Relaxed surfaces of Sr3BiO6 (R-3)

Miller indices refer to the conventional cell with roughly a = 10.2 Å, c = 12.0 Å. A slab's termination, or an adsorbate's site, needn't be the most stable one. Unless it was free, the lattice is the bulk crystal's, which may come from another functional.

A (21-31) slab with N added as an adsorbate (Bi12NO72Sr36, net moment 4.8 μB), relaxed in RPBE with the first 78 atoms held:
121
Lattice="7.1975 0 0 -1.1951 31.8073 0 0 0 25.2222" pbc="T T F"
O 6.467 14.251 6.26
Bi 5.796 28.243 6.855
O 2.244 4.004 7.032
Bi 6.345 12.471 7.144
O -0.149 10.565 7.168
O 3.383 3.399 7.344
O -0.793 26.365 7.445
O 3.866 27.968 7.536
O 3.383 8.146 7.611
O 4.419 12.023 7.592
O 2.823 23.856 7.619
O 5.477 1.562 7.949
O 2.188 19.227 7.87
O 4.863 17.645 7.958
Sr -0.081 3.357 8.118
Sr -0.407 19.19 8.112
O 6.217 5.573 8.166
O 5.666 21.406 8.175
Sr 3.783 5.923 8.34
Sr 1.204 8.874 8.413
Sr 3.153 21.491 8.367
Sr 0.64 24.719 8.446
O -0.579 29.29 8.549
Bi 2.886 17.372 8.628
Bi 3.545 1.249 8.664
Sr 4.799 9.822 8.745
Sr 6.062 15.539 8.675
Sr 4.248 25.721 8.721
Sr 1.921 28.707 8.742
O 1.436 1.351 8.802
Sr 2.526 12.945 8.76
O 0.002 13.169 8.918
O 3.369 15.3 8.929
O 0.773 17.079 9.006
O 2.786 31.067 9.007
Sr 5.526 31.409 9.025
O 1.651 6.539 9.618
O 1.054 22.442 9.618
O 2.595 10.445 9.704
O 1.997 26.349 9.704
O 6.423 8.227 9.765
O 5.826 24.13 9.765
Bi 6.799 6.139 10.159
Bi 6.202 22.043 10.159
O 3.806 1.833 10.615
O -0.023 4.052 10.553
O 3.208 17.737 10.615
O -0.62 19.955 10.553
O 4.749 5.739 10.701
O 4.152 21.643 10.701
O 5.059 11.073 11.137
O 4.462 26.977 11.137
O 2.439 12.908 11.263
O 1.841 28.812 11.263
Sr -0.245 12.699 11.362
O 5.856 15.018 11.416
Sr -0.842 28.603 11.362
O 5.259 30.921 11.416
Sr 1.498 2.357 11.611
Sr 3.284 15.24 11.622
Sr 0.901 18.261 11.611
Sr 2.686 31.144 11.622
Bi 3.001 10.882 11.786
Bi 2.404 26.786 11.786
Sr 5.102 3.504 11.961
Sr 2.719 6.525 11.95
Sr 4.504 19.407 11.961
Sr 2.121 22.428 11.95
O 0.146 6.747 12.156
Sr 6.247 9.066 12.21
O -0.452 22.651 12.156
Sr 5.649 24.969 12.21
O 3.564 8.857 12.309
O 2.966 24.76 12.309
O 0.943 10.692 12.435
O 0.346 26.596 12.435
O 1.85 0.122 12.871
O 1.253 16.025 12.871
O 2.22 19.903 12.907
O 6.561 1.844 13.045
O 5.997 17.773 13.083
O 2.907 4.044 13.161
Bi 6.39 15.681 13.39
Bi 5.795 31.493 13.388
O -1.053 29.345 13.777
O -0.487 13.46 13.88
O 3.71 31.167 13.947
O 2.814 27.104 13.997
O 3.3 11.487 14.127
O 4.178 15.316 14.071
Sr -0.557 22.091 14.545
Sr 0.017 6.28 14.569
Sr 0.887 11.625 14.576
O 4.637 20.702 14.577
O 2.046 22.445 14.657
Sr 2.879 24.739 14.675
Sr 0.53 27.799 14.696
Sr 3.601 9.241 14.769
O 2.568 6.871 14.859
O 6.179 9.719 14.895
Sr 4.677 13.241 14.929
Bi 2.548 20.343 14.904
O 5.47 24.473 14.945
O 4.707 6.699 15.048
Sr 2.17 16.508 15.035
Sr 3.981 29.002 14.985
O -0.631 25.286 15.227
Sr 1.502 31.631 15.237
Bi 2.648 3.85 15.272
O 0.485 4.053 15.344
O 0.246 0.131 15.44
O -0.286 16.181 15.413
Sr 5.8 18.5 15.432
Sr 6.154 2.081 15.453
N 3.569 6.423 15.582
O -0.045 8.805 15.609
O 0.554 20.07 15.554
O 3.625 2.062 15.712
O 3.231 18.53 15.763
O 1.2 9.484 15.857
O 1.885 29.325 15.962

A (21-31) slab with N added as an adsorbate (Bi12NO72Sr36, net moment 4.8 μB), relaxed in RPBE with the first 78 atoms held:
121
Lattice="7.1975 0 0 -1.1951 31.8073 0 0 0 25.2222" pbc="T T F"
O 6.467 14.251 6.26
Bi 5.796 28.243 6.855
O 2.244 4.004 7.032
Bi 6.345 12.471 7.144
O -0.149 10.565 7.168
O 3.383 3.399 7.344
O -0.793 26.365 7.445
O 3.866 27.968 7.536
O 3.383 8.146 7.611
O 4.419 12.023 7.592
O 2.823 23.856 7.619
O 5.477 1.562 7.949
O 2.188 19.227 7.87
O 4.863 17.645 7.958
Sr -0.081 3.357 8.118
Sr -0.407 19.19 8.112
O 6.217 5.573 8.166
O 5.666 21.406 8.175
Sr 3.783 5.923 8.34
Sr 1.204 8.874 8.413
Sr 3.153 21.491 8.367
Sr 0.64 24.719 8.446
O -0.579 29.29 8.549
Bi 2.886 17.372 8.628
Bi 3.545 1.249 8.664
Sr 4.799 9.822 8.745
Sr 6.062 15.539 8.675
Sr 4.248 25.721 8.721
Sr 1.921 28.707 8.742
O 1.436 1.351 8.802
Sr 2.526 12.945 8.76
O 0.002 13.169 8.918
O 3.369 15.3 8.929
O 0.773 17.079 9.006
O 2.786 31.067 9.007
Sr 5.526 31.409 9.025
O 1.651 6.539 9.618
O 1.054 22.442 9.618
O 2.595 10.445 9.704
O 1.997 26.349 9.704
O 6.423 8.227 9.765
O 5.826 24.13 9.765
Bi 6.799 6.139 10.159
Bi 6.202 22.043 10.159
O 3.806 1.833 10.615
O -0.023 4.052 10.553
O 3.208 17.737 10.615
O -0.62 19.955 10.553
O 4.749 5.739 10.701
O 4.152 21.643 10.701
O 5.059 11.073 11.137
O 4.462 26.977 11.137
O 2.439 12.908 11.263
O 1.841 28.812 11.263
Sr -0.245 12.699 11.362
O 5.856 15.018 11.416
Sr -0.842 28.603 11.362
O 5.259 30.921 11.416
Sr 1.498 2.357 11.611
Sr 3.284 15.24 11.622
Sr 0.901 18.261 11.611
Sr 2.686 31.144 11.622
Bi 3.001 10.882 11.786
Bi 2.404 26.786 11.786
Sr 5.102 3.504 11.961
Sr 2.719 6.525 11.95
Sr 4.504 19.407 11.961
Sr 2.121 22.428 11.95
O 0.146 6.747 12.156
Sr 6.247 9.066 12.21
O -0.452 22.651 12.156
Sr 5.649 24.969 12.21
O 3.564 8.857 12.309
O 2.966 24.76 12.309
O 0.943 10.692 12.435
O 0.346 26.596 12.435
O 1.85 0.122 12.871
O 1.253 16.025 12.871
O 2.811 4.013 12.844
O 6.64 1.899 13.019
O 2.126 20.034 13.017
O 5.969 17.72 13.081
Bi 6.385 15.622 13.39
Bi 5.787 31.6 13.39
O 6.074 29.415 13.779
O -0.399 13.407 13.878
O 3.69 31.298 13.915
O 2.883 27.27 14.028
O 3.286 11.29 14.147
O 4.203 15.14 14.052
O 5.252 4.75 14.537
Sr 0.094 6.075 14.534
O 4.629 20.552 14.517
Sr -0.746 21.957 14.48
O 2.698 6.472 14.618
Sr 0.933 11.52 14.592
Sr 2.877 25.093 14.672
Sr 0.651 28.181 14.667
Sr 3.418 8.793 14.767
Sr 4.723 13.023 14.836
Bi 3.157 4.349 14.866
O 6.066 9.481 14.919
O 5.269 24.31 14.938
Sr 2.163 16.179 15.064
Bi 2.528 20.095 15.085
Sr 4.011 29.266 15.09
Sr 2.77 0.27 15.231
O 0.25 0.283 15.413
Sr 6.391 2.54 15.416
O -0.305 16.111 15.416
Sr 5.77 18.362 15.431
O 1.157 4.134 15.522
O 0.397 20.126 15.628
O 0.572 24.141 15.612
O 5.89 25.423 15.6
O 3.821 2.54 15.696
O -0.16 8.64 15.651
O 3.19 18.213 15.668
O 1.067 9.335 15.854
N 0.097 25.272 15.898
O 1.896 29.714 15.947

A (21-31) slab with N added as an adsorbate (Bi12NO72Sr36, net moment 6.7 μB), relaxed in RPBE with the first 78 atoms held:
121
Lattice="7.1975 0 0 -1.1951 31.8073 0 0 0 25.2222" pbc="T T F"
O 6.467 14.251 6.26
Bi 5.796 28.243 6.855
O 2.244 4.004 7.032
Bi 6.345 12.471 7.144
O -0.149 10.565 7.168
O 3.383 3.399 7.344
O -0.793 26.365 7.445
O 3.866 27.968 7.536
O 3.383 8.146 7.611
O 4.419 12.023 7.592
O 2.823 23.856 7.619
O 5.477 1.562 7.949
O 2.188 19.227 7.87
O 4.863 17.645 7.958
Sr -0.081 3.357 8.118
Sr -0.407 19.19 8.112
O 6.217 5.573 8.166
O 5.666 21.406 8.175
Sr 3.783 5.923 8.34
Sr 1.204 8.874 8.413
Sr 3.153 21.491 8.367
Sr 0.64 24.719 8.446
O -0.579 29.29 8.549
Bi 2.886 17.372 8.628
Bi 3.545 1.249 8.664
Sr 4.799 9.822 8.745
Sr 6.062 15.539 8.675
Sr 4.248 25.721 8.721
Sr 1.921 28.707 8.742
O 1.436 1.351 8.802
Sr 2.526 12.945 8.76
O 0.002 13.169 8.918
O 3.369 15.3 8.929
O 0.773 17.079 9.006
O 2.786 31.067 9.007
Sr 5.526 31.409 9.025
O 1.651 6.539 9.618
O 1.054 22.442 9.618
O 2.595 10.445 9.704
O 1.997 26.349 9.704
O 6.423 8.227 9.765
O 5.826 24.13 9.765
Bi 6.799 6.139 10.159
Bi 6.202 22.043 10.159
O 3.806 1.833 10.615
O -0.023 4.052 10.553
O 3.208 17.737 10.615
O -0.62 19.955 10.553
O 4.749 5.739 10.701
O 4.152 21.643 10.701
O 5.059 11.073 11.137
O 4.462 26.977 11.137
O 2.439 12.908 11.263
O 1.841 28.812 11.263
Sr -0.245 12.699 11.362
O 5.856 15.018 11.416
Sr -0.842 28.603 11.362
O 5.259 30.921 11.416
Sr 1.498 2.357 11.611
Sr 3.284 15.24 11.622
Sr 0.901 18.261 11.611
Sr 2.686 31.144 11.622
Bi 3.001 10.882 11.786
Bi 2.404 26.786 11.786
Sr 5.102 3.504 11.961
Sr 2.719 6.525 11.95
Sr 4.504 19.407 11.961
Sr 2.121 22.428 11.95
O 0.146 6.747 12.156
Sr 6.247 9.066 12.21
O -0.452 22.651 12.156
Sr 5.649 24.969 12.21
O 3.564 8.857 12.309
O 2.966 24.76 12.309
O 0.943 10.692 12.435
O 0.346 26.596 12.435
O 1.85 0.122 12.871
O 1.253 16.025 12.871
O 2.807 4.024 12.841
O 2.204 19.862 12.88
O 6.624 1.882 13.02
O 5.686 17.53 13.12
Bi 6.489 15.593 13.36
Bi 5.784 31.576 13.404
O 6.068 29.376 13.793
O 6.501 13.491 13.904
O 3.688 31.255 13.922
O 3.314 11.31 14.019
O 2.795 27.133 14.031
Sr 0.068 6.079 14.534
O 4.593 20.6 14.548
Sr -0.616 22.144 14.536
O 5.223 4.772 14.57
O 2.654 6.478 14.628
Sr 1.052 11.73 14.594
Sr 3.275 8.785 14.731
O 1.998 22.374 14.695
Sr 2.808 24.761 14.658
Sr 0.547 27.956 14.667
Bi 3.133 4.336 14.867
Bi 2.486 20.301 14.876
O 5.287 24.358 14.908
O 5.897 9.956 14.975
Sr 3.924 29.124 14.97
O -0.591 24.825 15.09
Sr 2.768 0.196 15.22
Sr 4.868 12.362 15.253
O 0.265 0.294 15.411
Sr 6.377 2.522 15.409
O -0.5 16.155 15.404
Sr 1.857 16.561 15.39
O 1.13 4.141 15.516
O -0.308 8.929 15.468
Sr 5.645 18.52 15.463
O 0.488 19.904 15.46
O 3.794 2.511 15.661
O 0.978 9.531 15.727
O 3.148 18.472 15.795
O 3.199 14.399 15.921
O 1.833 29.58 15.894
N 2.545 13.407 16.4

A (21-31) slab with N added as an adsorbate (Bi12NO72Sr36, net moment 6.5 μB), relaxed in RPBE with the first 78 atoms held:
121
Lattice="7.1975 0 0 -1.1951 31.8073 0 0 0 25.2222" pbc="T T F"
O 6.467 14.251 6.26
Bi 5.796 28.243 6.855
O 2.244 4.004 7.032
Bi 6.345 12.471 7.144
O -0.149 10.565 7.168
O 3.383 3.399 7.344
O -0.793 26.365 7.445
O 3.866 27.968 7.536
O 3.383 8.146 7.611
O 4.419 12.023 7.592
O 2.823 23.856 7.619
O 5.477 1.562 7.949
O 2.188 19.227 7.87
O 4.863 17.645 7.958
Sr -0.081 3.357 8.118
Sr -0.407 19.19 8.112
O 6.217 5.573 8.166
O 5.666 21.406 8.175
Sr 3.783 5.923 8.34
Sr 1.204 8.874 8.413
Sr 3.153 21.491 8.367
Sr 0.64 24.719 8.446
O -0.579 29.29 8.549
Bi 2.886 17.372 8.628
Bi 3.545 1.249 8.664
Sr 4.799 9.822 8.745
Sr 6.062 15.539 8.675
Sr 4.248 25.721 8.721
Sr 1.921 28.707 8.742
O 1.436 1.351 8.802
Sr 2.526 12.945 8.76
O 0.002 13.169 8.918
O 3.369 15.3 8.929
O 0.773 17.079 9.006
O 2.786 31.067 9.007
Sr 5.526 31.409 9.025
O 1.651 6.539 9.618
O 1.054 22.442 9.618
O 2.595 10.445 9.704
O 1.997 26.349 9.704
O 6.423 8.227 9.765
O 5.826 24.13 9.765
Bi 6.799 6.139 10.159
Bi 6.202 22.043 10.159
O 3.806 1.833 10.615
O -0.023 4.052 10.553
O 3.208 17.737 10.615
O -0.62 19.955 10.553
O 4.749 5.739 10.701
O 4.152 21.643 10.701
O 5.059 11.073 11.137
O 4.462 26.977 11.137
O 2.439 12.908 11.263
O 1.841 28.812 11.263
Sr -0.245 12.699 11.362
O 5.856 15.018 11.416
Sr -0.842 28.603 11.362
O 5.259 30.921 11.416
Sr 1.498 2.357 11.611
Sr 3.284 15.24 11.622
Sr 0.901 18.261 11.611
Sr 2.686 31.144 11.622
Bi 3.001 10.882 11.786
Bi 2.404 26.786 11.786
Sr 5.102 3.504 11.961
Sr 2.719 6.525 11.95
Sr 4.504 19.407 11.961
Sr 2.121 22.428 11.95
O 0.146 6.747 12.156
Sr 6.247 9.066 12.21
O -0.452 22.651 12.156
Sr 5.649 24.969 12.21
O 3.564 8.857 12.309
O 2.966 24.76 12.309
O 0.943 10.692 12.435
O 0.346 26.596 12.435
O 1.85 0.122 12.871
O 1.253 16.025 12.871
O 2.816 3.994 12.861
O 2.211 19.896 12.873
O 6.68 1.92 13.036
O 5.97 17.731 13.085
Bi 6.387 15.641 13.396
Bi 5.772 31.619 13.365
O -0.449 13.401 13.876
O 6.041 29.459 13.864
O 3.678 31.416 13.901
O 3.278 11.302 14.148
O 4.183 15.213 14.064
O 5.249 4.756 14.519
Sr 0.085 6.089 14.527
Sr -0.587 22.018 14.542
O 2.689 6.483 14.627
Sr 0.914 11.544 14.59
O 4.605 20.605 14.586
O 2.022 22.32 14.662
Sr 3.415 8.823 14.764
Sr 4.673 13.088 14.84
O 5.295 24.266 14.793
Sr 2.85 24.45 14.827
Sr 0.783 28.501 14.768
Bi 3.155 4.38 14.875
O 6.065 9.433 14.914
Bi 2.524 20.221 14.891
O 3.318 27.239 15.033
Sr 2.169 16.375 15.054
Sr 2.672 0.438 15.224
O -0.636 24.55 15.291
Sr 6.364 2.572 15.418
O -0.292 16.124 15.416
Sr 5.784 18.419 15.438
O 0.095 0.21 15.488
O 1.149 4.122 15.508
O 0.542 19.968 15.543
O -0.151 8.629 15.667
O 3.209 18.41 15.739
Sr 4.321 29.982 15.687
O 3.825 2.603 15.772
O 1.062 9.349 15.852
N 2.643 26.807 16.015
O 1.996 30.027 15.955

A (21-31) slab with N added as an adsorbate (Bi12NO72Sr36, net moment 4.8 μB), relaxed in RPBE with the first 78 atoms held:
121
Lattice="7.1975 0 0 -1.1951 31.8073 0 0 0 25.2222" pbc="T T F"
O 1.834 29.57 6.812
O 1.059 9.352 6.868
O 3.84 2.501 6.998
O 3.252 18.511 6.975
O 1.176 4.134 7.119
O -0.148 8.636 7.079
O 0.566 20.074 7.132
O 0.285 0.264 7.306
Sr 6.413 2.513 7.293
O -0.269 16.182 7.319
Sr 5.824 18.48 7.321
Sr 2.792 0.203 7.5
O -0.618 25.305 7.5
Sr 2.192 16.474 7.685
Sr 3.927 29.102 7.743
Bi 3.183 4.345 7.771
O 6.068 9.458 7.804
Bi 2.562 20.347 7.784
O 5.493 24.487 7.767
Sr 4.651 13.108 7.889
Sr 3.418 8.807 7.951
O 2.064 22.457 8.034
Sr 2.856 24.768 8.046
Sr 0.53 27.919 8.043
O 5.282 4.723 8.144
O 2.725 6.476 8.051
Sr 0.913 11.55 8.133
O 4.654 20.691 8.146
Sr 0.124 6.05 8.17
Sr -0.54 22.077 8.171
O 3.276 11.309 8.58
O 4.189 15.251 8.651
O 2.793 27.14 8.702
O -0.457 13.408 8.834
O 3.69 31.222 8.793
O 6.068 29.354 8.931
Bi 6.399 15.641 9.326
Bi 5.791 31.542 9.312
O 6.623 1.81 9.704
O 6.025 17.713 9.704
O 2.794 4.028 9.765
O 2.196 19.932 9.765
O 1.85 0.122 9.851
O 1.253 16.025 9.851
O 0.943 10.692 10.287
O 0.346 26.596 10.287
O 3.564 8.857 10.413
O 2.966 24.76 10.413
Sr 6.247 9.066 10.513
Sr 5.649 24.969 10.513
O 0.146 6.747 10.566
O -0.452 22.651 10.566
Sr 5.102 3.504 10.761
Sr 2.719 6.525 10.772
Sr 4.504 19.407 10.761
Sr 2.121 22.428 10.772
Bi 3.001 10.882 10.936
Bi 2.404 26.786 10.936
Sr 1.498 2.357 11.111
Sr 3.284 15.24 11.101
Sr 0.901 18.261 11.111
Sr 2.686 31.144 11.101
O 5.856 15.018 11.306
O 5.259 30.921 11.306
Sr -0.245 12.699 11.36
Sr -0.842 28.603 11.36
O 2.439 12.908 11.459
O 1.841 28.812 11.459
O 5.059 11.073 11.585
O 4.462 26.977 11.585
O 4.749 5.739 12.022
O 4.152 21.643 12.022
O 3.806 1.833 12.107
O 3.208 17.737 12.107
O -0.023 4.052 12.169
O -0.62 19.955 12.169
Bi 6.799 6.139 12.563
Bi 6.202 22.043 12.563
O 6.392 8.25 12.895
O 5.835 24.142 12.864
O 2.496 10.407 12.96
O 1.932 26.302 12.977
O 1.692 6.504 13.121
O 1.099 22.369 13.114
O 0.769 17.082 13.717
O 2.83 31.061 13.726
Sr 5.498 31.402 13.703
O -0.024 13.166 13.807
O 3.361 15.297 13.799
O 1.449 1.311 13.945
Sr 4.735 9.798 13.927
Bi 3.525 1.22 14.037
Sr 2.493 12.949 13.955
Sr 4.229 25.699 13.958
Sr 1.89 28.665 13.97
Sr 6.053 15.541 14.056
Bi 2.884 17.369 14.094
O -0.602 29.313 14.16
Sr 1.143 8.864 14.294
Sr 0.618 24.687 14.261
Sr 3.799 5.865 14.379
Sr 3.162 21.476 14.362
O 6.251 5.599 14.562
Sr -0.408 19.206 14.606
O 5.683 21.443 14.552
Sr -0.006 3.42 14.723
O 4.862 17.654 14.759
O 5.34 1.697 14.852
O 2.184 19.216 14.868
O 3.327 8.099 15.072
O 4.37 11.985 15.094
O 2.814 23.844 15.069
O 3.844 27.947 15.143
O -0.802 26.368 15.226
O 2.625 3.808 15.442
O -0.205 10.542 15.535
Bi 6.291 12.447 15.56
Bi 5.766 28.228 15.843
O 6.392 14.223 16.453
N 2.488 3.725 16.759
O 1.372 3.327 17.123

A (21-31) slab with N added as an adsorbate (Bi12NO72Sr36, net moment 3.1 μB), relaxed in RPBE with the first 78 atoms held:
121
Lattice="7.1975 0 0 -1.1951 31.8073 0 0 0 25.2222" pbc="T T F"
O 1.834 29.57 6.812
O 1.059 9.352 6.868
O 3.84 2.501 6.998
O 3.252 18.511 6.975
O 1.176 4.134 7.119
O -0.148 8.636 7.079
O 0.566 20.074 7.132
O 0.285 0.264 7.306
Sr 6.413 2.513 7.293
O -0.269 16.182 7.319
Sr 5.824 18.48 7.321
Sr 2.792 0.203 7.5
O -0.618 25.305 7.5
Sr 2.192 16.474 7.685
Sr 3.927 29.102 7.743
Bi 3.183 4.345 7.771
O 6.068 9.458 7.804
Bi 2.562 20.347 7.784
O 5.493 24.487 7.767
Sr 4.651 13.108 7.889
Sr 3.418 8.807 7.951
O 2.064 22.457 8.034
Sr 2.856 24.768 8.046
Sr 0.53 27.919 8.043
O 5.282 4.723 8.144
O 2.725 6.476 8.051
Sr 0.913 11.55 8.133
O 4.654 20.691 8.146
Sr 0.124 6.05 8.17
Sr -0.54 22.077 8.171
O 3.276 11.309 8.58
O 4.189 15.251 8.651
O 2.793 27.14 8.702
O -0.457 13.408 8.834
O 3.69 31.222 8.793
O 6.068 29.354 8.931
Bi 6.399 15.641 9.326
Bi 5.791 31.542 9.312
O 6.623 1.81 9.704
O 6.025 17.713 9.704
O 2.794 4.028 9.765
O 2.196 19.932 9.765
O 1.85 0.122 9.851
O 1.253 16.025 9.851
O 0.943 10.692 10.287
O 0.346 26.596 10.287
O 3.564 8.857 10.413
O 2.966 24.76 10.413
Sr 6.247 9.066 10.513
Sr 5.649 24.969 10.513
O 0.146 6.747 10.566
O -0.452 22.651 10.566
Sr 5.102 3.504 10.761
Sr 2.719 6.525 10.772
Sr 4.504 19.407 10.761
Sr 2.121 22.428 10.772
Bi 3.001 10.882 10.936
Bi 2.404 26.786 10.936
Sr 1.498 2.357 11.111
Sr 3.284 15.24 11.101
Sr 0.901 18.261 11.111
Sr 2.686 31.144 11.101
O 5.856 15.018 11.306
O 5.259 30.921 11.306
Sr -0.245 12.699 11.36
Sr -0.842 28.603 11.36
O 2.439 12.908 11.459
O 1.841 28.812 11.459
O 5.059 11.073 11.585
O 4.462 26.977 11.585
O 4.749 5.739 12.022
O 4.152 21.643 12.022
O 3.806 1.833 12.107
O 3.208 17.737 12.107
O -0.023 4.052 12.169
O -0.62 19.955 12.169
Bi 6.799 6.139 12.563
Bi 6.202 22.043 12.563
O 6.41 8.261 12.894
O 2.502 10.413 12.964
O 5.78 24.105 12.992
O 1.979 26.23 13.028
O 1.686 6.492 13.121
O 1.03 22.359 13.344
O 0.726 17.02 13.644
O 2.771 31.073 13.731
Sr 5.537 31.464 13.67
O -0.031 13.149 13.8
O 3.343 15.239 13.772
O 1.435 1.35 13.902
Sr 4.742 9.756 13.931
Sr 2.48 12.843 13.945
Sr 4.307 25.932 13.864
Sr 6.019 15.448 14.003
Sr 1.904 28.783 13.983
Bi 3.551 1.279 14.067
Bi 2.842 17.269 14.079
Sr 2.954 21.144 14.229
Sr 0.571 24.77 14.245
O -0.598 29.287 14.193
Sr 1.177 8.818 14.298
Sr 3.784 5.873 14.394
Sr -0.057 3.385 14.603
O 6.239 5.607 14.563
Sr -0.399 18.964 14.635
O 5.51 1.561 14.746
O 4.815 17.643 14.72
O 2.097 19.094 14.919
O 3.355 8.096 15.087
O 4.393 11.959 15.109
O -0.791 26.393 15.217
O 3.85 27.957 15.172
O 5.447 21.377 15.309
O 3.405 3.335 15.437
O -0.116 10.565 15.582
Bi 6.307 12.434 15.572
O 2.256 3.967 15.692
O 4.112 22.979 15.837
Bi 5.78 28.266 15.877
N 5.265 22.485 15.973
O 6.372 14.242 16.417

A (21-31) slab with O added as an adsorbate (Bi12O73Sr36, net moment 5.8 μB), relaxed in RPBE with the first 78 atoms held:
121
Lattice="7.1975 0 0 -1.1951 31.8073 0 0 0 25.2222" pbc="T T F"
O 6.467 14.251 6.26
Bi 5.796 28.243 6.855
O 2.244 4.004 7.032
Bi 6.345 12.471 7.144
O -0.149 10.565 7.168
O 3.383 3.399 7.344
O -0.793 26.365 7.445
O 3.866 27.968 7.536
O 3.383 8.146 7.611
O 4.419 12.023 7.592
O 2.823 23.856 7.619
O 5.477 1.562 7.949
O 2.188 19.227 7.87
O 4.863 17.645 7.958
Sr -0.081 3.357 8.118
Sr -0.407 19.19 8.112
O 6.217 5.573 8.166
O 5.666 21.406 8.175
Sr 3.783 5.923 8.34
Sr 1.204 8.874 8.413
Sr 3.153 21.491 8.367
Sr 0.64 24.719 8.446
O -0.579 29.29 8.549
Bi 2.886 17.372 8.628
Bi 3.545 1.249 8.664
Sr 4.799 9.822 8.745
Sr 6.062 15.539 8.675
Sr 4.248 25.721 8.721
Sr 1.921 28.707 8.742
O 1.436 1.351 8.802
Sr 2.526 12.945 8.76
O 0.002 13.169 8.918
O 3.369 15.3 8.929
O 0.773 17.079 9.006
O 2.786 31.067 9.007
Sr 5.526 31.409 9.025
O 1.651 6.539 9.618
O 1.054 22.442 9.618
O 2.595 10.445 9.704
O 1.997 26.349 9.704
O 6.423 8.227 9.765
O 5.826 24.13 9.765
Bi 6.799 6.139 10.159
Bi 6.202 22.043 10.159
O 3.806 1.833 10.615
O -0.023 4.052 10.553
O 3.208 17.737 10.615
O -0.62 19.955 10.553
O 4.749 5.739 10.701
O 4.152 21.643 10.701
O 5.059 11.073 11.137
O 4.462 26.977 11.137
O 2.439 12.908 11.263
O 1.841 28.812 11.263
Sr -0.245 12.699 11.362
O 5.856 15.018 11.416
Sr -0.842 28.603 11.362
O 5.259 30.921 11.416
Sr 1.498 2.357 11.611
Sr 3.284 15.24 11.622
Sr 0.901 18.261 11.611
Sr 2.686 31.144 11.622
Bi 3.001 10.882 11.786
Bi 2.404 26.786 11.786
Sr 5.102 3.504 11.961
Sr 2.719 6.525 11.95
Sr 4.504 19.407 11.961
Sr 2.121 22.428 11.95
O 0.146 6.747 12.156
Sr 6.247 9.066 12.21
O -0.452 22.651 12.156
Sr 5.649 24.969 12.21
O 3.564 8.857 12.309
O 2.966 24.76 12.309
O 0.943 10.692 12.435
O 0.346 26.596 12.435
O 1.85 0.122 12.871
O 1.253 16.025 12.871
O 2.812 4.007 12.843
O 2.218 19.92 12.894
O 6.596 1.842 13.023
O 5.98 17.753 13.082
Bi 6.389 15.658 13.404
Bi 5.786 31.55 13.419
O -1.095 29.334 13.819
O -0.459 13.414 13.891
O 2.767 27.17 14.016
O 3.651 31.186 13.979
O 3.274 11.306 14.146
O 4.185 15.25 14.07
Sr 0.088 6.088 14.533
O 5.252 4.741 14.55
O 2.696 6.473 14.621
Sr 0.907 11.547 14.59
O 4.637 20.704 14.574
Sr -0.561 22.104 14.551
Sr 0.426 27.689 14.649
O 2.052 22.458 14.655
Sr 2.885 24.751 14.688
Sr 3.413 8.82 14.763
Sr 4.651 13.109 14.832
Bi 3.156 4.36 14.859
O 6.063 9.423 14.913
Bi 2.547 20.345 14.895
O 5.446 24.477 14.913
Sr 3.99 29.054 14.945
Sr 2.187 16.47 15.039
Sr 2.78 0.355 15.143
O -0.658 25.32 15.174
O 0.296 0.287 15.407
Sr 6.398 2.53 15.405
O -0.273 16.185 15.411
Sr 5.807 18.498 15.424
O 1.158 4.124 15.508
O 0.554 20.084 15.548
O 3.808 2.517 15.652
O -0.151 8.624 15.668
O 3.227 18.518 15.729
O 1.063 9.347 15.845
O 1.639 29.527 16.126
O 2.106 28.392 16.723
